Relaxed structures: Ac2S2Te

Films of Ac2S2Te were cut with (11-20) or (10-11) faces. Each has the bulk's composition, and bare surfaces. Indices refer to the conventional cell of the ordered crystal (P-3m1). The in-plane lattice was held at the bulk's, and all atoms relaxed.

Ac2S2Te (P-3m1), relaxed in r2SCAN+SOC:
{"group": "P-3m1", "cell": {"a": 4.899, "c": 8.065}, "sites": [["Ac", "2d", "1/3", "2/3", 0.2654], ["S", "2d", "1/3", "2/3", 0.6364], ["Te", "1a", 0, 0, 0]]}

The (11-20) surface of Ac2S2Te (P-3m1), 9.7 Å film, relaxed in r2SCAN+SOC:
20
Lattice="8.0637 0 0 0 8.4868 0 0 0 20.2686" pbc="T T F"
S 2.954 1.395 6.367
S 5.11 7.092 6.367
Te 0 4.243 6.503
Ac 5.817 1.413 6.686
Ac 2.247 7.074 6.686
Ac 2.107 2.82 8.758
Ac 5.956 5.667 8.758
Te 0 0 8.868
S 5.118 2.838 8.996
S 2.946 5.649 8.996
S 2.946 1.405 11.273
S 5.118 7.081 11.273
Te 0 4.243 11.401
Ac 5.956 1.424 11.511
Ac 2.107 7.063 11.511
Ac 2.247 2.83 13.583
Ac 5.817 5.657 13.583
Te 0 0 13.766
S 5.11 2.848 13.902
S 2.954 5.638 13.902

The (10-11) surface of Ac2S2Te (P-3m1), 11.1 Å film, relaxed in HSE06:
15
Lattice="4.889 0 0 -2.4445 9.0757 0 0 0 23.3919" pbc="T T F"
Ac 0 8.061 6.858
S 0 5.399 7.67
Te 2.445 1.939 8.114
S 2.445 7.931 8.096
Ac 2.445 5.143 9.305
Ac 0 0.891 10.316
S 2.445 7.203 11.416
Te 0 4.007 11.696
S 2.445 0.812 11.976
Ac 0 7.123 13.076
Ac 2.445 2.871 14.087
S 2.445 0.083 15.296
Te 2.445 6.075 15.278
S 0 2.616 15.722
Ac 2.445 9.029 16.534

The (10-11) surface of Ac2S2Te (P-3m1), 11.1 Å film, relaxed in PBEsol:
15
Lattice="4.8458 0 0 -2.4229 8.9315 0 0 0 23.3919" pbc="T T F"
Ac 0 7.888 6.879
S 0 5.257 7.729
Te 2.423 1.884 8.138
S 2.423 7.772 8.135
Ac 2.423 5.034 9.354
Ac 0 0.867 10.315
S 2.423 7.081 11.434
Te 0 3.944 11.696
S 2.423 0.807 11.958
Ac 0 7.021 13.077
Ac 2.423 2.853 14.038
S 2.423 0.115 15.257
Te 2.423 6.003 15.254
S 0 2.63 15.662
Ac -2.423 8.93 16.513

The (10-11) surface of Ac2S2Te (P-3m1), 11.1 Å film, relaxed in r2SCAN:
15
Lattice="4.9033 0 0 -2.4516 9.1184 0 0 0 23.3919" pbc="T T F"
Ac 0 8.104 6.838
S 0 5.431 7.658
Te 2.452 1.955 8.1
S 2.452 7.972 8.082
Ac 2.452 5.168 9.298
Ac 0 0.899 10.311
S 2.452 7.24 11.414
Te 0 4.026 11.696
S 2.452 0.812 11.978
Ac 0 7.154 13.081
Ac 2.452 2.884 14.094
S 2.452 0.08 15.31
Te 2.452 6.097 15.292
S 0 2.622 15.733
Ac 2.452 9.067 16.554

The (10-11) surface of Ac2S2Te (P-3m1), 11.1 Å film, relaxed in r2SCAN+SOC:
15
Lattice="4.8999 0 0 -2.4499 9.112 0 0 0 23.3919" pbc="T T F"
Ac 0 8.097 6.846
S 0 5.424 7.66
Te 2.45 1.955 8.101
S 2.45 7.966 8.087
Ac 2.45 5.163 9.3
Ac 0 0.899 10.311
S 2.45 7.234 11.414
Te 0 4.023 11.696
S 2.45 0.812 11.977
Ac 0 7.148 13.08
Ac 2.45 2.884 14.092
S 2.45 0.08 15.305
Te 2.45 6.092 15.291
S 0 2.623 15.732
Ac 2.45 9.061 16.546
